Relaxed structures from a DFT study of an N vacancy near the interface of Si3N4 on the polar faces of Al0.25Ga0.75N

They can include metastable forms and reference structures, such as a clean host or a free molecule. Learned potentials proposed many of the starting structures, and made any amorphous part.

A reaction's end (Al20Ga55H22N145Si50, charge +2), relaxed in r2SCAN:
292
Lattice="11.4786 0 0 -0.4415 11.4701 0 -0.3003 -0.2072 23.7841" pbc="T T T"
H 7.257 10.334 0.013
N 10.193 1.206 0.473
N 0.035 6.631 0.542
N 9.171 4.408 0.677
N 6.987 1.986 0.785
N 3.829 2.719 0.827
N 0.747 3.523 0.835
N 6.086 5.032 0.759
N 2.124 8.905 0.827
N 10.559 9.689 0.808
N 4.302 11.085 0.772
N 8.292 7.375 0.91
N 5.238 8.047 0.899
N 1.635 0.421 0.953
N 3.101 5.805 0.979
N 7.462 10.43 0.999
Ga 8.742 2.494 1.215
Al 0.398 1.68 1.337
Ga 1.797 7.058 1.308
Ga 10.123 7.867 1.268
Al 9.241 10.98 1.288
Ga 6.528 0.283 1.405
Ga 3.363 0.899 1.417
Ga 5.683 3.195 1.376
Ga 2.574 4.085 1.44
Ga 10.943 4.861 1.364
Ga 7.827 5.571 1.421
Al 4.774 6.274 1.435
Al 0.837 10.193 1.394
Ga 6.978 8.644 1.521
Ga 3.904 9.34 1.477
N 8.79 2.518 3.242
N 9.224 10.941 3.22
N 0.355 1.757 3.263
N 5.66 3.325 3.345
N 10.964 4.843 3.315
N 10.092 7.853 3.285
N 0.856 10.075 3.314
N 6.525 0.208 3.361
N 3.491 0.956 3.373
N 2.575 4.053 3.397
N 7.825 5.551 3.357
N 4.829 6.332 3.365
N 1.739 7.118 3.383
N 6.945 8.618 3.439
N 3.893 9.322 3.41
Ga -0.028 6.619 3.767
Ga 1.688 0.45 3.892
Ga 10.094 1.248 3.92
Ga 6.992 2.016 3.906
Ga 0.818 3.505 3.943
Ga 9.184 4.282 3.924
Al 3.056 5.817 3.886
Ga 8.312 7.342 3.943
Ga 10.543 9.67 3.897
Ga 7.45 10.442 3.948
Ga 3.908 2.75 3.973
Al 6.087 5.054 3.956
Al 5.213 8.082 3.994
Al 2.14 8.875 3.977
Ga 4.345 11.151 4.016
N 6.115 5.04 5.845
N 3.008 5.831 5.828
N 1.699 0.453 5.876
N 10.101 1.243 5.881
N 6.984 1.959 5.885
N 3.896 2.751 5.918
N 0.791 3.535 5.904
N 9.246 4.306 5.882
H 0.025 6.482 5.881
N 8.323 7.354 5.89
N 5.18 8.128 5.879
N 2.163 8.862 5.885
N 10.543 9.671 5.861
N 7.423 10.458 5.909
N 4.371 11.136 5.971
Al 6.543 0.22 6.525
Ga 8.738 2.481 6.511
Ga 5.668 3.254 6.531
Ga 2.585 4.038 6.529
Ga 7.864 5.55 6.505
Ga 4.807 6.311 6.515
Al 1.93 7.148 6.537
Ga 6.937 8.665 6.503
Al 3.911 9.392 6.521
Ga 9.19 10.963 6.544
Ga 3.458 0.966 6.56
Ga 0.396 1.708 6.559
Al 10.935 4.595 6.575
Ga 9.897 8.085 6.618
Ga 0.838 10.159 6.562
N 6.537 0.214 8.425
N 8.758 2.504 8.444
N 10.989 4.795 8.402
N 7.821 5.551 8.427
N 1.715 7.091 8.36
N 6.943 8.624 8.438
N 3.916 9.326 8.402
N 3.421 0.999 8.517
N 0.416 1.701 8.52
N 5.63 3.282 8.483
N 2.611 4.003 8.479
N 4.823 6.314 8.466
N 10.099 7.909 8.47
N 0.843 10.19 8.519
N 9.213 10.912 8.486
Ga 9.179 4.308 9.049
Ga -0.041 6.599 9.03
Ga 8.283 7.346 9.043
Al 5.216 8.091 9.038
Ga 10.085 1.238 9.122
Ga 6.976 1.995 9.101
Al 3.903 2.75 9.111
Al 6.099 5.024 9.061
Ga 3.029 5.798 9.108
Ga 2.156 8.873 9.133
Ga 7.423 10.412 9.096
Ga 4.311 11.136 9.074
Al 1.722 0.456 9.178
Ga 0.857 3.504 9.156
Ga 10.565 9.722 9.229
N 6.127 4.999 10.944
N -0.019 6.641 10.934
N 8.342 7.38 10.928
N 5.209 8.086 10.913
N 3.902 2.763 11.001
N 9.195 4.314 10.952
N 2.962 5.841 11.034
N 7.43 10.411 11.045
N 4.261 11.047 11.003
N 1.681 0.449 11.087
N 10.066 1.294 11.053
N 7.039 1.982 11.059
N 0.816 3.493 11.131
N 2.179 8.803 11.077
N 10.555 9.755 11.214
Ga 10.966 4.865 11.543
Ga 6.461 0.17 11.6
Al 8.784 2.577 11.589
Ga 5.667 3.225 11.648
Ga 7.853 5.618 11.602
Ga 4.784 6.273 11.569
Ga 10.097 7.9 11.616
Ga 6.979 8.599 11.576
Al 3.93 9.268 11.621
Ga 3.469 0.966 11.721
Al 0.349 1.699 11.665
Al 1.668 7.069 11.684
Ga 2.608 4.052 11.799
Ga 9.122 11.029 11.786
Ga 0.947 10.118 11.892
H 0.226 1.493 13.236
H 3.669 1.109 13.289
N 6.095 0.018 13.426
N 8.944 2.947 13.387
N 10.795 5.201 13.454
N 8.075 5.77 13.503
N 5.008 6.111 13.455
N 1.391 7.152 13.544
N 9.992 7.816 13.497
N 6.979 8.281 13.45
N 4.058 8.695 13.555
N 5.579 3.142 13.727
N 2.955 4.28 13.658
N 9.028 -0.008 13.8
N 1.573 9.831 13.81
H 6.552 3.396 13.943
H -0.017 4.533 13.882
Si 9.148 4.566 13.946
Si 8.395 7.417 14.016
H 4.258 9.627 13.958
Si -0.213 6.842 14.125
Si 5.488 7.62 14.051
Si 4.558 4.658 14.22
H 0.448 2.648 14.302
Si 2.382 8.342 14.321
H 9.327 10.97 14.361
Si 5.621 1.348 14.469
Si 6.961 11.181 14.488
Si 8.846 1.725 14.572
N 0.552 3.395 15
Si 2.174 3.9 15.125
Si 0.896 10.607 15.108
N 7.272 1.384 15.151
N 1.528 0.809 15.373
N 10.67 10.65 15.527
N 9.204 4.319 15.609
N 3.376 2.742 15.706
N 8.465 7.858 15.715
N 4.664 0.469 15.771
N 10.102 1.838 15.768
N 5.688 7.655 15.757
N 6.589 10.175 15.788
N 4.713 4.839 15.947
N -0.383 6.792 15.87
Si 10.621 3.458 16.034
N 2.807 8.047 16.004
Si -0.096 0.808 16.137
Si 3.025 1.181 16.142
H 9.037 5.108 16.22
N 1.952 5.257 16.245
Si 7.036 8.588 16.3
N 1.282 10.021 16.744
Si 4.543 3.348 16.844
Si 9.805 7.585 16.753
Si 4.37 7.93 16.751
Si 5.269 10.864 16.782
H 6.436 2.077 16.938
Si 0.503 5.752 17.008
Si 3.444 5.396 17.055
Si -0.369 10.196 17.148
N 4.243 9.577 17.386
N 11.079 4.21 17.474
Si 2.507 9.168 17.453
N 5.702 2.371 17.588
H 6.808 6.045 17.695
N 2.595 1.353 17.79
N 10.299 8.915 17.795
N -0.144 0.314 17.86
N 9.398 6.432 17.943
N 6.855 0.119 18.033
N 4.052 6.704 17.954
N 7.083 8.766 18.011
N 3.494 4.007 18.056
H 2.035 0.615 18.191
N 0.606 6.747 18.445
H 8.749 2.141 18.497
Si 7.927 5.991 18.649
Si 7.374 10.359 18.737
Si 2.668 2.735 18.791
Si 10.064 3.886 18.912
Si 5.922 1.275 19.011
N 9.642 2.205 18.98
N 8.356 4.428 19.2
Si 10.566 6.512 19.225
N 2.107 8.852 19.191
Si 10.359 0.682 19.269
N 8.979 10.669 19.364
Si 10.112 9.296 19.497
Si 6.499 8.123 19.572
Si 4.273 6.28 19.676
N 4.98 -0.063 19.815
N 1.292 3.028 19.823
Si 1.607 7.27 19.79
N 10.929 4.981 19.941
N 3.8 2.308 19.988
N 5.425 4.907 20.026
N 2.563 5.861 20.133
N 7.497 6.862 20.105
N 4.892 7.925 20.129
N 6.396 2.477 20.237
N 9.901 7.771 20.175
N 6.641 9.752 20.177
Si 7.107 4.044 20.289
N 2.141 0.319 20.366
Si 1.716 10.064 20.435
Si 1.129 4.657 20.463
N -0.028 9.887 20.459
Si 3.773 0.745 20.647
Si 4.891 3.373 20.608
Si 4.782 9.733 20.656
Si 1.126 1.596 20.902
N 10.985 0.938 20.995
H -0.389 10.7 20.974
Si 8.691 7.378 21.319
N 0.706 7.374 21.422
H 0.165 8.239 21.376
N 3.136 9.874 21.536
Si 7.261 10.091 21.771
N 8.366 0.282 22.012
N 7.345 4.324 22.035
N 0.779 4.832 22.187
N 9.544 6.034 22.223
N 8.206 8.743 22.193
H 7.555 0.838 22.307
N 4.07 0.944 22.331
Si 9.804 1.259 22.349
N 4.503 3.654 22.269
N 5.533 10.145 22.269
N 1.661 2.293 22.398
N 10.104 3.039 22.378
H 5.471 6.156 22.395
Si -0.167 6.242 22.475
Si 8.954 4.408 22.674
Si 5.761 4.76 22.778
Si 4.048 10.828 22.799
Si 3.419 2.416 22.884
Si 0.367 3.35 22.884
H 1.903 8.694 23.588
H 10.207 9.468 23.565
H 7.928 7.338 23.682
H 4.969 7.903 23.661

A reaction's end (Al20Ga55H22N145Si50, charge +2), relaxed in r2SCAN:
292
Lattice="11.4786 0 0 -0.4415 11.4701 0 -0.3003 -0.2072 23.7841" pbc="T T T"
H 7.254 10.319 0.013
N 10.189 1.198 0.47
N 0.032 6.628 0.546
N 9.172 4.406 0.682
N 6.983 1.979 0.784
N 3.826 2.712 0.824
N 0.734 3.522 0.84
N 6.081 5.027 0.756
N 2.115 8.891 0.846
N 10.554 9.675 0.816
N 4.296 11.077 0.771
N 8.297 7.369 0.918
N 5.236 8.043 0.894
N 1.628 0.416 0.953
N 3.082 5.807 1.036
N 7.458 10.421 0.998
Ga 8.739 2.491 1.216
Al 0.391 1.675 1.339
Ga 10.133 7.851 1.317
Al 9.239 10.966 1.29
Ga 6.526 0.275 1.405
Ga 3.357 0.89 1.416
Ga 5.68 3.19 1.375
Ga 2.562 4.07 1.438
Ga 10.944 4.879 1.397
Ga 7.825 5.567 1.424
Al 4.771 6.273 1.433
Ga 1.76 7.051 1.371
Al 0.829 10.186 1.396
Ga 6.978 8.633 1.524
Ga 3.898 9.329 1.476
N 8.784 2.505 3.239
N 9.221 10.93 3.22
N 0.346 1.749 3.265
N 5.654 3.317 3.343
N 10.959 4.854 3.335
N 10.095 7.837 3.299
N 0.853 10.072 3.316
N 6.521 0.198 3.362
N 3.487 0.942 3.373
N 2.566 4.023 3.387
N 7.82 5.54 3.356
N 4.838 6.329 3.357
N 1.713 7.103 3.421
N 6.94 8.61 3.441
N 3.889 9.312 3.412
Al 3.058 5.795 3.831
Ga 1.68 0.444 3.886
Ga 10.086 1.233 3.92
Ga 6.988 2.007 3.898
Ga 0.8 3.507 3.934
Ga 9.183 4.272 3.917
Ga 8.314 7.334 3.946
Ga 10.539 9.652 3.902
Ga 7.45 10.429 3.946
Ga 3.902 2.737 3.964
Al 6.085 5.047 3.952
Ga -0.065 6.613 4.039
Al 5.212 8.074 3.996
Al 2.134 8.866 3.968
Ga 4.341 11.137 4.013
N 6.101 5.033 5.844
N 3.022 5.786 5.772
N 1.694 0.446 5.88
N 10.091 1.214 5.883
N 6.973 1.946 5.88
N 3.894 2.732 5.914
N 0.775 3.53 5.901
N 9.219 4.276 5.877
N 8.332 7.344 5.893
N 5.182 8.123 5.888
N 2.157 8.831 5.893
N 10.546 9.645 5.871
N 7.423 10.445 5.908
N 4.363 11.116 5.977
Al 1.769 7.039 6.278
Al 6.545 0.205 6.505
Ga 3.455 0.955 6.546
Ga 0.378 1.705 6.539
Ga 8.732 2.461 6.497
Ga 5.664 3.248 6.516
Ga 2.578 4.022 6.498
Al 10.913 4.623 6.535
Ga 7.855 5.546 6.484
Ga 4.779 6.309 6.49
Ga 10.084 7.887 6.487
Ga 6.967 8.644 6.492
Al 3.893 9.364 6.508
Ga 0.836 10.141 6.53
Ga 9.201 10.908 6.535
N 1.61 6.861 8.165
H 1.68 7.87 8.274
N 6.56 0.225 8.414
N 8.748 2.492 8.437
N 10.952 4.761 8.386
N 7.812 5.553 8.417
N 10.11 7.901 8.426
N 6.935 8.627 8.437
N 3.929 9.355 8.412
N 3.419 1.006 8.517
N 0.397 1.715 8.508
N 5.624 3.287 8.477
N 2.6 3.998 8.461
N 4.808 6.325 8.456
N 0.849 10.219 8.525
N 9.222 10.902 8.487
Ga 9.155 4.293 9.032
Al 6.094 5.034 9.044
Ga -0.129 6.546 9.016
Ga 8.297 7.356 9
Al 5.221 8.091 9.043
Ga 10.073 1.231 9.111
Ga 6.977 2.01 9.09
Al 3.899 2.763 9.098
Ga 0.839 3.514 9.134
Ga 3.038 5.78 9.074
Ga 7.434 10.405 9.087
Ga 4.367 11.204 9.063
Al 1.697 0.521 9.167
Ga 10.556 9.691 9.209
Ga 2.299 9.331 9.357
N 9.192 4.319 10.942
N 6.121 5.011 10.933
N -0.011 6.649 10.914
N 8.349 7.386 10.902
N 5.205 8.101 10.922
N 10.062 1.298 11.047
N 3.896 2.776 10.992
N 2.954 5.862 11.004
N 7.429 10.417 11.041
N 4.261 11.06 10.996
N 1.677 0.455 11.08
N 7.035 1.993 11.053
N 0.812 3.501 11.118
N 2.2 8.85 11.151
N 10.56 9.757 11.212
Ga 10.962 4.869 11.535
Ga 6.473 0.185 11.599
Al 8.782 2.585 11.583
Ga 5.663 3.238 11.639
Ga 7.854 5.627 11.585
Ga 4.78 6.282 11.561
Ga 10.095 7.902 11.607
Ga 6.991 8.599 11.567
Ga 3.464 0.985 11.716
Al 0.341 1.712 11.656
Al 1.666 7.077 11.673
Al 3.98 9.295 11.694
Ga 2.6 4.065 11.786
Ga 9.121 11.034 11.778
Ga 0.911 10.151 11.954
H 0.232 1.485 13.227
H 3.647 1.107 13.282
N 6.09 0.02 13.42
N 8.946 2.949 13.381
N 10.795 5.207 13.445
N 4.999 6.117 13.448
N 6.98 8.281 13.444
N 8.075 5.775 13.49
N 1.391 7.164 13.532
N 9.993 7.82 13.489
N 2.949 4.286 13.647
N 4.065 8.708 13.584
N 5.575 3.145 13.721
N 9.027 -0.007 13.796
N 1.566 9.838 13.83
H 6.547 3.4 13.937
H -0.018 4.536 13.874
Si 9.146 4.57 13.937
Si 8.396 7.42 14.012
H 4.265 9.626 14.018
Si -0.214 6.845 14.122
Si 5.495 7.616 14.056
Si 4.551 4.661 14.215
H 0.445 2.648 14.301
Si 2.378 8.343 14.332
H 9.325 10.971 14.359
Si 5.621 1.352 14.47
Si 6.959 11.182 14.485
Si 8.847 1.727 14.567
N 0.547 3.401 14.991
N 7.271 1.386 15.143
Si 2.17 3.905 15.118
Si 0.89 10.613 15.129
N 1.52 0.815 15.378
N 10.664 10.652 15.537
N 9.203 4.327 15.601
N 3.372 2.745 15.696
N 8.465 7.862 15.711
N 4.661 0.471 15.766
N 10.098 1.843 15.766
N 5.69 7.653 15.76
N 6.584 10.176 15.783
N 4.706 4.843 15.941
N -0.383 6.797 15.866
Si 10.618 3.464 16.03
N 2.802 8.047 16.008
Si -0.105 0.812 16.148
Si 3.021 1.187 16.142
H 9.033 5.113 16.214
N 1.948 5.261 16.238
Si 7.036 8.591 16.302
Si 4.538 3.351 16.84
Si 9.804 7.587 16.754
Si 4.369 7.93 16.753
N 1.279 10.024 16.756
Si 5.268 10.867 16.783
H 6.436 2.084 16.939
Si 0.5 5.754 17.008
Si 3.438 5.399 17.053
Si -0.374 10.2 17.161
N 4.24 9.578 17.382
N 11.076 4.212 17.47
Si 2.505 9.169 17.462
N 5.695 2.373 17.583
H 6.809 6.046 17.692
N 2.593 1.358 17.787
N 10.294 8.916 17.798
N -0.148 0.319 17.866
N 9.398 6.432 17.94
N 6.851 0.123 18.03
N 4.048 6.705 17.953
N 7.082 8.769 18.01
N 3.487 4.008 18.05
H 2.04 0.618 18.193
N 0.605 6.748 18.443
H 8.738 2.143 18.514
Si 7.926 5.992 18.649
Si 7.37 10.362 18.739
Si 2.666 2.736 18.793
Si 10.061 3.886 18.912
Si 5.913 1.278 19.012
N 9.64 2.207 18.98
N 8.354 4.429 19.197
Si 10.565 6.512 19.226
N 2.105 8.85 19.194
Si 10.354 0.685 19.279
N 8.975 10.671 19.364
Si 10.106 9.296 19.503
Si 6.498 8.124 19.574
Si 4.271 6.279 19.678
N 4.976 -0.064 19.81
N 1.293 3.028 19.826
Si 1.604 7.269 19.797
N 10.929 4.979 19.938
N 3.806 2.305 19.979
N 5.423 4.906 20.021
N 2.562 5.86 20.134
N 7.496 6.862 20.103
N 4.89 7.924 20.126
N 6.397 2.477 20.234
N 9.899 7.768 20.175
N 6.637 9.753 20.175
Si 7.108 4.045 20.291
N 2.137 0.32 20.363
Si 1.712 10.065 20.438
Si 1.126 4.655 20.47
N -0.032 9.887 20.459
Si 3.77 0.743 20.646
Si 4.891 3.372 20.608
Si 4.778 9.734 20.657
Si 1.122 1.596 20.906
N 10.982 0.937 20.998
H -0.392 10.701 20.974
Si 8.69 7.375 21.323
N 0.704 7.372 21.423
H 0.162 8.236 21.38
N 3.133 9.875 21.533
Si 7.258 10.092 21.772
N 8.361 0.283 22.01
N 7.344 4.323 22.035
N 0.775 4.83 22.191
N 9.543 6.031 22.224
N 8.204 8.745 22.186
H 7.551 0.836 22.314
N 4.066 0.942 22.328
N 4.498 3.652 22.266
N 5.528 10.145 22.266
Si 9.799 1.257 22.357
N 1.656 2.293 22.4
N 10.1 3.037 22.378
H 5.464 6.151 22.393
Si -0.168 6.242 22.491
Si 8.953 4.407 22.683
Si 5.759 4.756 22.78
Si 4.044 10.826 22.8
Si 3.416 2.413 22.884
Si 0.359 3.349 22.892
H 1.885 8.651 23.607
H 10.195 9.437 23.575
H 7.947 7.33 23.69
H 4.97 7.902 23.657

A reaction's end (Al20Ga55H22N145Si50, charge +2), relaxed in HSE06:
292
Lattice="11.4786 0 0 -0.4415 11.4701 0 -0.3003 -0.2072 23.7841" pbc="T T T"
H 7.28 10.33 0.014
N 10.196 1.207 0.471
N 0.033 6.631 0.536
N 9.171 4.409 0.674
N 6.989 1.986 0.807
N 3.829 2.719 0.824
N 0.749 3.524 0.832
N 6.087 5.032 0.755
N 2.123 8.907 0.836
N 10.56 9.69 0.818
N 4.304 11.08 0.765
N 8.295 7.377 0.912
N 5.24 8.046 0.907
N 1.636 0.42 0.97
N 3.099 5.807 1.005
N 7.466 10.427 1.001
Ga 8.745 2.495 1.216
Al 0.4 1.68 1.339
Ga 1.793 7.06 1.312
Ga 10.124 7.868 1.273
Al 9.244 10.981 1.297
Ga 6.531 0.279 1.405
Ga 3.368 0.898 1.416
Ga 5.682 3.198 1.376
Ga 2.575 4.082 1.442
Ga 10.944 4.861 1.358
Ga 7.827 5.572 1.419
Al 4.775 6.273 1.441
Al 0.836 10.194 1.408
Ga 6.98 8.642 1.526
Ga 3.904 9.339 1.48
N 8.792 2.519 3.244
N 9.225 10.941 3.227
N 0.355 1.759 3.266
N 5.66 3.325 3.346
N 10.964 4.845 3.311
N 10.092 7.851 3.29
N 0.856 10.074 3.325
N 6.526 0.206 3.362
N 3.495 0.957 3.373
N 2.575 4.05 3.399
N 7.828 5.55 3.356
N 4.833 6.332 3.37
N 1.735 7.119 3.387
N 6.947 8.618 3.444
N 3.894 9.323 3.413
Ga -0.03 6.618 3.769
Ga 1.691 0.452 3.889
Ga 10.095 1.249 3.922
Ga 6.994 2.014 3.901
Ga 0.816 3.509 3.942
Ga 9.186 4.282 3.924
Al 3.056 5.817 3.879
Ga 8.311 7.341 3.947
Ga 10.543 9.668 3.901
Ga 3.909 2.751 3.974
Al 6.089 5.052 3.958
Al 5.213 8.082 3.997
Al 2.143 8.873 3.98
Ga 7.449 10.441 3.952
Ga 4.346 11.15 4.018
N 6.118 5.038 5.848
N 3.01 5.831 5.827
N 1.701 0.452 5.876
N 10.101 1.242 5.883
N 6.984 1.958 5.884
N 3.896 2.75 5.92
N 0.79 3.535 5.904
N 9.245 4.304 5.883
H 0.013 6.496 5.882
N 8.324 7.354 5.894
N 5.181 8.127 5.882
N 2.166 8.863 5.888
N 10.542 9.669 5.865
N 7.425 10.456 5.912
N 4.372 11.136 5.973
Al 6.545 0.219 6.526
Ga 8.736 2.478 6.51
Ga 5.668 3.252 6.53
Ga 2.585 4.039 6.528
Ga 7.865 5.55 6.507
Ga 4.809 6.31 6.512
Al 1.944 7.15 6.539
Ga 6.937 8.665 6.504
Al 3.915 9.392 6.521
Ga 9.191 10.962 6.545
Ga 3.458 0.966 6.561
Ga 0.397 1.705 6.557
Al 10.931 4.581 6.581
Ga 9.899 8.082 6.62
Ga 0.838 10.159 6.561
N 6.538 0.213 8.427
N 8.758 2.502 8.444
N 10.989 4.792 8.404
N 7.822 5.55 8.429
N 1.716 7.089 8.36
N 6.944 8.623 8.44
N 3.917 9.324 8.403
N 3.423 0.997 8.517
N 0.416 1.7 8.518
N 5.631 3.281 8.482
N 2.611 4.004 8.477
N 4.823 6.312 8.464
N 10.099 7.906 8.472
N 0.842 10.187 8.517
N 9.213 10.91 8.487
Ga 9.177 4.304 9.05
Ga -0.041 6.597 9.029
Ga 8.283 7.344 9.045
Al 5.217 8.088 9.037
Ga 10.085 1.236 9.12
Ga 6.976 1.995 9.1
Al 3.903 2.75 9.11
Al 6.099 5.023 9.062
Ga 3.031 5.796 9.108
Ga 2.156 8.871 9.13
Ga 7.423 10.411 9.098
Ga 4.313 11.134 9.073
Al 1.722 0.454 9.176
Ga 0.86 3.5 9.154
Ga 10.565 9.72 9.229
N 6.126 4.996 10.945
N -0.02 6.638 10.933
N 8.341 7.377 10.93
N 5.21 8.081 10.914
N 3.902 2.761 11
N 9.196 4.312 10.953
N 2.962 5.839 11.035
N 7.429 10.409 11.049
N 4.264 11.042 11.003
N 1.681 0.445 11.083
N 10.065 1.291 11.051
N 7.037 1.98 11.058
N 0.818 3.493 11.126
N 2.177 8.801 11.074
N 10.554 9.752 11.215
Ga 10.967 4.862 11.543
Ga 6.462 0.168 11.603
Al 8.784 2.575 11.588
Ga 5.666 3.223 11.646
Ga 7.854 5.615 11.602
Ga 4.783 6.269 11.571
Ga 10.096 7.896 11.617
Ga 6.978 8.596 11.579
Al 3.928 9.262 11.616
Ga 3.469 0.961 11.714
Al 0.351 1.699 11.656
Al 1.667 7.068 11.684
Ga 2.608 4.051 11.798
Ga 9.122 11.03 11.785
Ga 0.946 10.115 11.89
H 0.234 1.493 13.229
H 3.665 1.105 13.286
N 6.1 0.032 13.43
N 8.945 2.945 13.385
N 10.798 5.196 13.455
N 8.078 5.763 13.502
N 5.011 6.1 13.457
N 1.385 7.156 13.544
N 9.987 7.807 13.497
N 6.976 8.27 13.452
N 4.055 8.686 13.553
N 5.575 3.136 13.734
N 2.951 4.28 13.661
N 9.028 -0.001 13.805
N 1.57 9.83 13.81
H 6.545 3.393 13.948
H -0.018 4.53 13.887
Si 9.154 4.562 13.941
Si 8.391 7.407 14.017
H 4.259 9.615 13.953
Si -0.217 6.837 14.124
Si 5.485 7.61 14.05
Si 4.551 4.65 14.225
H 0.457 2.646 14.316
Si 2.38 8.343 14.319
H 9.325 10.981 14.366
Si 5.626 1.356 14.475
Si 6.961 11.192 14.494
Si 8.851 1.728 14.575
N 0.557 3.395 15.008
Si 2.176 3.907 15.131
Si 0.9 10.607 15.11
N 7.276 1.388 15.158
N 1.533 0.808 15.377
N 10.676 10.655 15.526
N 9.208 4.314 15.603
N 3.376 2.748 15.707
N 8.461 7.854 15.716
N 4.667 0.48 15.771
N 10.11 1.84 15.766
N 5.686 7.655 15.756
N 6.588 10.179 15.788
N -0.389 6.788 15.868
Si 10.624 3.46 16.033
N 4.703 4.84 15.951
N 2.807 8.049 16.004
Si -0.089 0.81 16.138
Si 3.029 1.187 16.144
H 9.036 5.099 16.215
N 1.946 5.258 16.253
Si 7.032 8.59 16.294
Si 4.37 7.934 16.749
N 1.282 10.021 16.742
Si 4.535 3.349 16.848
Si 9.803 7.582 16.752
Si 5.27 10.869 16.78
H 6.421 2.066 16.936
Si 0.491 5.752 17.009
Si 3.438 5.399 17.058
Si -0.368 10.198 17.146
Si 2.508 9.167 17.445
N 4.239 9.581 17.376
N 11.071 4.217 17.473
N 5.69 2.365 17.586
H 6.807 6.053 17.701
N 2.593 1.362 17.788
N 10.298 8.915 17.788
N -0.143 0.313 17.858
N 9.4 6.431 17.944
N 6.844 0.123 18.033
N 4.049 6.709 17.953
N 7.079 8.771 18.007
N 3.495 4.012 18.064
H 2.036 0.623 18.189
N 0.602 6.75 18.441
H 8.749 2.149 18.518
Si 7.929 5.996 18.652
Si 7.368 10.363 18.731
Si 2.672 2.736 18.795
Si 10.064 3.894 18.91
Si 5.908 1.281 19.011
N 9.652 2.213 18.979
N 8.357 4.434 19.204
Si 10.566 6.518 19.227
N 2.109 8.851 19.183
Si 10.363 0.686 19.268
N 8.976 10.674 19.354
Si 10.109 9.301 19.487
Si 6.498 8.127 19.566
Si 4.271 6.285 19.671
N 4.982 -0.062 19.815
N 1.299 3.035 19.826
Si 1.604 7.271 19.781
N 10.932 4.986 19.94
N 3.807 2.301 19.986
N 5.423 4.912 20.035
N 2.561 5.866 20.128
N 7.495 6.865 20.103
N 4.892 7.93 20.122
N 6.394 2.487 20.229
N 9.896 7.778 20.172
N 6.64 9.754 20.172
Si 7.102 4.057 20.288
N 2.139 0.321 20.358
N -0.027 9.891 20.442
Si 1.717 10.066 20.421
Si 1.131 4.665 20.462
Si 3.771 0.737 20.649
Si 4.892 3.371 20.608
Si 4.784 9.74 20.649
Si 1.129 1.602 20.898
N 10.988 0.94 20.995
H -0.384 10.703 20.956
Si 8.686 7.381 21.314
H 0.15 8.229 21.348
N 0.696 7.369 21.403
N 3.139 9.888 21.521
Si 7.262 10.089 21.765
N 8.374 0.276 22.017
N 7.344 4.326 22.033
N 0.777 4.832 22.185
N 9.541 6.034 22.218
N 8.198 8.74 22.191
H 7.561 0.838 22.287
N 4.065 0.942 22.331
N 4.504 3.649 22.268
N 5.533 10.147 22.259
Si 9.81 1.257 22.352
N 1.662 2.294 22.396
N 10.105 3.037 22.383
H 5.459 6.153 22.394
Si -0.174 6.238 22.465
Si 8.954 4.408 22.673
Si 5.759 4.758 22.773
Si 4.051 10.829 22.791
Si 3.418 2.415 22.88
Si 0.365 3.349 22.882
H 1.894 8.703 23.598
H 10.214 9.475 23.578
H 7.934 7.343 23.686
H 4.971 7.894 23.672
